Relaxed surfaces of SiAs (P63/mmc)

Miller indices refer to the conventional cell with roughly a = 3.7 Å, c = 15.3 Å. A slab's termination, or an adsorbate's site, needn't be the most stable one. Unless it was free, the lattice is the bulk crystal's, which may come from another functional.

A (0001) slab (4 As and 4 Si atoms), relaxed in r2SCAN+rVV10:
8
Lattice="3.6606 0 0 -1.8303 3.1702 0 0 0 26.3027" pbc="T T F"
As 1.83 1.057 6.94
Si 0 2.113 8.021
Si 0 2.113 10.373
As 1.83 1.057 11.455
As 0 2.113 14.848
Si 1.83 1.057 15.93
Si 1.83 1.057 18.282
As 0 2.113 19.363
